Relaxed structures from a DFT study of one Co atom on free-standing pristine monolayer 1H-WSe2, at 4% biaxial tension

They can include metastable forms and reference structures, such as a clean host or a free molecule. Learned potentials proposed many of the starting structures, and made any amorphous part.

A slab (1 Co, 54 Se and 27 W atoms, net moment 1 μB), relaxed in r2SCAN+rVV10:
82
Lattice="15.4402 8.9144 0 -15.4402 8.9144 0 0 0 17" pbc="T T F"
Se -1.739 1.004 6.179
Se 1.735 1 6.176
Se -6.871 3.966 6.174
Se -3.448 3.963 6.174
Se -0.001 3.974 6.162
Se 3.443 3.964 6.175
Se 6.867 3.965 6.172
Se -12 6.927 6.162
Se -8.58 6.936 6.173
Se -5.153 6.935 6.173
Se -1.721 6.93 6.174
Se 1.717 6.932 6.171
Se 5.149 6.936 6.172
Se 8.576 6.938 6.172
Se 11.996 6.926 6.16
Se -10.287 9.916 6.176
Se -6.861 9.907 6.172
Se -3.432 9.9 6.173
Se -0.001 9.897 6.175
Se 3.428 9.901 6.173
Se 6.856 9.908 6.172
Se 10.282 9.917 6.173
Se -5.145 12.873 6.17
Se -1.713 12.863 6.176
Se 1.708 12.863 6.178
Se 5.141 12.875 6.174
Se 0.001 15.824 6.178
W 0.002 2.001 7.769
W 3.453 1.996 7.802
W -1.723 4.947 7.79
W -8.585 4.955 7.792
W -5.157 4.959 7.795
W 1.718 4.952 7.79
W 5.155 4.958 7.794
W 8.582 4.954 7.79
W -13.704 7.914 7.772
W -10.296 7.926 7.791
W -6.865 7.928 7.792
W -3.436 7.921 7.792
W 0 7.917 7.792
W 3.431 7.922 7.791
W 6.861 7.927 7.79
W 10.292 7.931 7.788
W 13.705 7.911 7.767
W -8.569 10.9 7.794
W -5.146 10.894 7.791
W -1.718 10.884 7.796
W 1.715 10.884 7.796
W 5.141 10.894 7.792
W 8.566 10.9 7.795
W 11.975 10.912 7.803
W -0.004 13.836 7.804
W -3.432 13.863 7.789
W 3.426 13.867 7.792
Se -6.874 3.967 9.413
Se -3.445 3.977 9.415
Se -0.001 3.965 9.404
Se 3.44 3.978 9.412
Se 6.871 3.967 9.412
Se -12.006 6.932 9.408
Se -8.581 6.936 9.41
Se -5.153 6.939 9.412
Se -1.72 6.929 9.408
Se 1.716 6.93 9.41
Se 5.15 6.938 9.411
Se 8.578 6.937 9.407
Se 12.004 6.931 9.403
Se -13.737 9.896 9.399
Se -10.276 9.907 9.412
Se -6.858 9.907 9.412
Se -3.435 9.898 9.412
Se -0.001 9.893 9.414
Se 3.431 9.898 9.413
Se 6.854 9.906 9.412
Se 10.271 9.906 9.415
Se 13.735 9.897 9.385
Se -5.146 12.875 9.408
Se -1.728 12.859 9.414
Se 1.721 12.859 9.414
Se 5.142 12.876 9.41
Se -0.001 15.865 9.394
Co 15.415 8.922 10.84

A slab (1 Co, 54 Se and 27 W atoms, net moment 3 μB), relaxed in r2SCAN+rVV10:
82
Lattice="15.4402 8.9144 0 -15.4402 8.9144 0 0 0 17" pbc="T T F"
Se 1.723 0.995 6.43
Se -3.432 3.959 6.425
Se 0.004 3.963 6.424
Se 3.434 3.962 6.419
Se 6.866 3.964 6.417
Se -12.015 6.938 6.426
Se -8.579 6.931 6.414
Se -5.148 6.933 6.413
Se -1.716 6.928 6.417
Se 1.716 6.936 6.413
Se 5.146 6.934 6.413
Se 8.58 6.935 6.425
Se -10.294 9.907 6.421
Se -6.865 9.902 6.413
Se -3.43 9.901 6.419
Se -0.003 9.903 6.42
Se 3.432 9.906 6.414
Se 6.865 9.908 6.42
Se 10.294 9.904 6.433
Se -5.146 12.871 6.424
Se -1.716 12.867 6.43
Se 1.708 12.879 6.426
Se 5.14 12.88 6.421
Se 8.576 12.872 6.42
Se -1.71 0.99 6.462
Se -3.428 15.842 6.463
Se -0.026 15.862 6.494
W 3.436 1.987 8.049
W -8.579 4.953 8.038
W -5.151 4.958 8.038
W -1.715 4.954 8.044
W 1.722 4.962 8.039
W 5.149 4.955 8.037
W 8.577 4.95 8.044
W -10.287 7.923 8.04
W -6.864 7.922 8.035
W -3.433 7.92 8.037
W 0.001 7.921 8.037
W 3.431 7.925 8.035
W 6.855 7.924 8.038
W -8.576 10.895 8.037
W -5.152 10.884 8.039
W -1.719 10.887 8.049
W 1.719 10.889 8.04
W 5.145 10.895 8.038
W 8.576 10.896 8.05
W 3.426 13.869 8.047
W -3.448 1.989 8.059
W 0.032 1.996 8.059
W 10.278 7.933 8.059
W -13.699 7.955 8.062
W 13.68 7.95 8.088
W -3.429 13.83 8.059
W -0.015 13.828 8.062
Se 1.735 1.006 9.687
Se -6.866 3.967 9.662
Se -3.442 3.981 9.665
Se 0.014 3.986 9.668
Se 3.438 3.972 9.663
Se 6.86 3.961 9.661
Se -11.988 6.936 9.67
Se -8.574 6.932 9.66
Se -5.151 6.936 9.658
Se -1.716 6.935 9.661
Se 1.719 6.939 9.659
Se 5.142 6.935 9.658
Se 8.556 6.933 9.665
Se -10.284 9.905 9.662
Se -6.866 9.898 9.659
Se -3.437 9.893 9.663
Se 0.004 9.896 9.662
Se 3.434 9.901 9.66
Se 6.855 9.904 9.662
Se 10.283 9.91 9.683
Se -5.161 12.851 9.668
Se -1.72 12.851 9.687
Se 1.723 12.855 9.67
Se 5.146 12.876 9.66
Se 0.094 15.792 9.745
Se -1.702 1.114 9.751
Se -3.531 15.773 9.751
Co 13.695 7.941 10.587

A slab (1 Co, 54 Se and 27 W atoms, net moment 1 μB), relaxed in r2SCAN+rVV10:
82
Lattice="15.4402 8.9144 0 -15.4402 8.9144 0 0 0 17" pbc="T T F"
Se -3.457 3.955 6.346
Se -5.178 6.926 6.345
Se -1.744 6.923 6.346
Se 8.563 6.923 6.346
Se 11.996 6.927 6.345
Se -3.453 9.893 6.337
Se -0.023 9.893 6.337
Se 3.409 9.882 6.345
Se 6.841 9.893 6.337
Se 10.271 9.893 6.337
Se -5.164 12.87 6.346
Se -1.737 12.864 6.337
Se 1.696 12.857 6.345
Se 5.122 12.857 6.345
Se 8.555 12.863 6.337
Se 1.701 0.983 6.412
Se 3.409 3.941 6.413
Se -0.032 3.956 6.356
Se 6.851 3.956 6.355
Se -8.608 6.918 6.354
Se 1.687 6.916 6.354
Se 5.131 6.916 6.354
Se -10.323 9.897 6.412
Se -6.886 9.901 6.354
Se 13.704 9.901 6.354
Se -0.014 15.833 6.354
Se 3.409 15.823 6.355
W -0.053 1.999 7.99
W 3.408 1.968 8.026
W -5.176 4.942 7.961
W -1.747 4.946 7.974
W 8.566 4.946 7.973
W 1.652 4.952 7.99
W 5.167 4.952 7.989
W -10.326 7.869 7.989
W -6.889 7.914 7.97
W -3.458 7.917 7.961
W -0.031 7.921 7.963
W 3.409 7.907 7.97
W 6.849 7.921 7.963
W 10.276 7.917 7.961
W 13.707 7.914 7.97
W -8.569 10.914 7.989
W -5.157 10.886 7.962
W -1.738 10.883 7.957
W 1.692 10.876 7.961
W 5.127 10.876 7.96
W 8.556 10.883 7.957
W 11.975 10.886 7.963
W -0.026 13.843 7.963
W 3.409 13.843 7.973
W 6.844 13.843 7.963
W -3.446 13.857 7.961
W 1.705 16.785 7.989
Se 1.585 0.915 9.641
Se -3.469 3.953 9.584
Se -0.052 3.967 9.612
Se 6.87 3.967 9.611
Se 3.409 4.077 9.641
Se -8.587 6.892 9.59
Se -5.17 6.922 9.581
Se -1.748 6.934 9.584
Se 1.675 6.947 9.59
Se 5.144 6.947 9.59
Se 8.567 6.934 9.583
Se 11.988 6.922 9.581
Se -10.206 9.829 9.64
Se -6.853 9.896 9.59
Se -3.447 9.895 9.581
Se -0.027 9.898 9.581
Se 3.409 9.891 9.581
Se 6.845 9.897 9.58
Se 10.265 9.894 9.581
Se 13.671 9.896 9.591
Se 1.688 12.848 9.583
Se 5.13 12.848 9.583
Se -5.153 12.867 9.583
Se -1.739 12.858 9.581
Se 8.558 12.858 9.581
Se -0.034 15.807 9.59
Se 3.409 15.801 9.611
Co 3.408 1.97 10.663

A slab (1 Co, 54 Se and 27 W atoms, net moment 3 μB), relaxed in r2SCAN+rVV10:
82
Lattice="15.4402 8.9144 0 -15.4402 8.9144 0 0 0 17" pbc="T T F"
Se -6.851 3.954 6.814
Se -3.427 3.962 6.837
Se -0.002 4.046 6.796
Se 3.424 3.962 6.837
Se 6.848 3.954 6.814
Se -11.937 6.891 6.796
Se -8.559 6.925 6.818
Se -5.14 6.934 6.803
Se 5.138 6.934 6.803
Se 8.556 6.925 6.817
Se 11.935 6.891 6.795
Se -1.72 6.955 6.817
Se 1.718 6.955 6.818
Se -10.298 9.9 6.838
Se -6.867 9.898 6.803
Se -3.437 9.911 6.803
Se -0.001 9.92 6.814
Se 3.434 9.911 6.803
Se 6.864 9.897 6.803
Se 10.295 9.9 6.837
Se -5.165 12.862 6.817
Se -1.719 12.881 6.836
Se 1.717 12.881 6.837
Se 5.163 12.862 6.817
Se -1.71 0.988 6.992
Se 1.708 0.987 6.994
Se 0 15.856 6.993
W -8.559 4.94 8.435
W 8.556 4.94 8.435
W -5.144 4.967 8.438
W 5.142 4.967 8.439
W -6.845 7.922 8.429
W -3.441 7.941 8.429
W -0.002 7.947 8.435
W 3.438 7.94 8.429
W 6.842 7.922 8.429
W -8.568 10.884 8.439
W -5.158 10.88 8.429
W -1.731 10.891 8.438
W 1.729 10.891 8.438
W 5.156 10.88 8.429
W 8.566 10.884 8.438
W -3.485 2.011 8.482
W 3.483 2.011 8.483
W -1.709 4.993 8.458
W 1.706 4.993 8.459
W -10.263 7.896 8.459
W 10.261 7.896 8.457
W -0.001 13.807 8.482
W -3.472 13.853 8.457
W 3.47 13.853 8.458
W -0.001 2.249 8.561
W -13.492 7.789 8.561
W 13.492 7.79 8.559
Co -0.002 0 9.209
Se -6.855 3.957 10.057
Se -3.449 4.005 10.079
Se 3.446 4.005 10.079
Se 6.853 3.957 10.057
Se -8.531 6.918 10.06
Se -5.141 6.944 10.058
Se 5.139 6.944 10.058
Se 8.529 6.918 10.06
Se -1.728 6.983 10.06
Se 1.725 6.982 10.06
Se -10.249 9.897 10.079
Se -6.858 9.893 10.058
Se -3.445 9.905 10.057
Se -0.001 9.914 10.057
Se 3.442 9.905 10.058
Se 6.855 9.893 10.057
Se 10.247 9.897 10.078
Se -5.185 12.842 10.06
Se -1.746 12.841 10.078
Se 1.744 12.841 10.078
Se 5.183 12.841 10.06
Se -1.843 1.064 10.204
Se 1.842 1.062 10.205
Se -0.002 4.148 10.167
Se -11.848 6.839 10.167
Se 11.848 6.841 10.166
Se 0 15.702 10.204

A slab (54 Se and 27 W atoms), relaxed in r2SCAN+rVV10:
81
Lattice="15.4402 8.9144 0 -15.4402 8.9144 0 0 0 17" pbc="T T F"
Se -1.716 0.991 6.879
Se 1.714 0.99 6.88
Se -6.863 3.962 6.879
Se -3.433 3.962 6.879
Se -0.001 3.962 6.879
Se 3.43 3.961 6.879
Se 6.861 3.962 6.879
Se -12.01 6.933 6.879
Se -8.579 6.933 6.879
Se -5.148 6.933 6.879
Se -1.717 6.934 6.879
Se 1.714 6.933 6.879
Se 5.145 6.933 6.879
Se 8.576 6.933 6.879
Se 12.007 6.933 6.878
Se -10.295 9.905 6.879
Se -6.864 9.904 6.879
Se -3.433 9.905 6.879
Se -0.001 9.905 6.879
Se 3.43 9.904 6.879
Se 6.861 9.904 6.879
Se 10.292 9.904 6.878
Se -5.148 12.876 6.878
Se -1.717 12.876 6.878
Se 1.715 12.876 6.878
Se 5.146 12.876 6.878
Se 0 15.849 6.879
W -3.433 1.981 8.5
W -0.001 1.981 8.501
W 3.43 1.981 8.501
W -8.579 4.952 8.5
W -5.148 4.952 8.5
W -1.717 4.953 8.5
W 1.714 4.952 8.501
W 5.145 4.952 8.501
W 8.577 4.952 8.5
W -13.725 7.923 8.501
W -10.294 7.923 8.501
W -6.863 7.923 8.5
W -3.432 7.924 8.5
W -0.002 7.924 8.5
W 3.43 7.924 8.5
W 6.861 7.923 8.5
W 10.292 7.924 8.499
W 13.724 7.924 8.499
W -8.579 10.895 8.5
W -5.148 10.895 8.5
W -1.717 10.895 8.5
W 1.714 10.895 8.5
W 5.146 10.895 8.5
W 8.577 10.895 8.5
W -3.432 13.866 8.499
W -0.001 13.867 8.499
W 3.431 13.866 8.5
Se -1.717 0.991 10.121
Se 1.715 0.989 10.122
Se -6.863 3.961 10.121
Se -3.432 3.962 10.121
Se -0.001 3.962 10.122
Se 3.43 3.962 10.122
Se 6.861 3.962 10.122
Se -12.009 6.932 10.122
Se -8.579 6.933 10.121
Se -5.148 6.933 10.121
Se -1.717 6.934 10.121
Se 1.714 6.934 10.122
Se 5.145 6.933 10.122
Se 8.577 6.933 10.121
Se 12.009 6.933 10.12
Se -10.295 9.905 10.122
Se -6.863 9.904 10.122
Se -3.432 9.905 10.121
Se -0.001 9.905 10.121
Se 3.43 9.905 10.121
Se 6.861 9.904 10.121
Se 10.292 9.904 10.121
Se -5.148 12.876 10.121
Se -1.717 12.876 10.12
Se 1.714 12.876 10.121
Se 5.146 12.875 10.121
Se 0 15.848 10.121
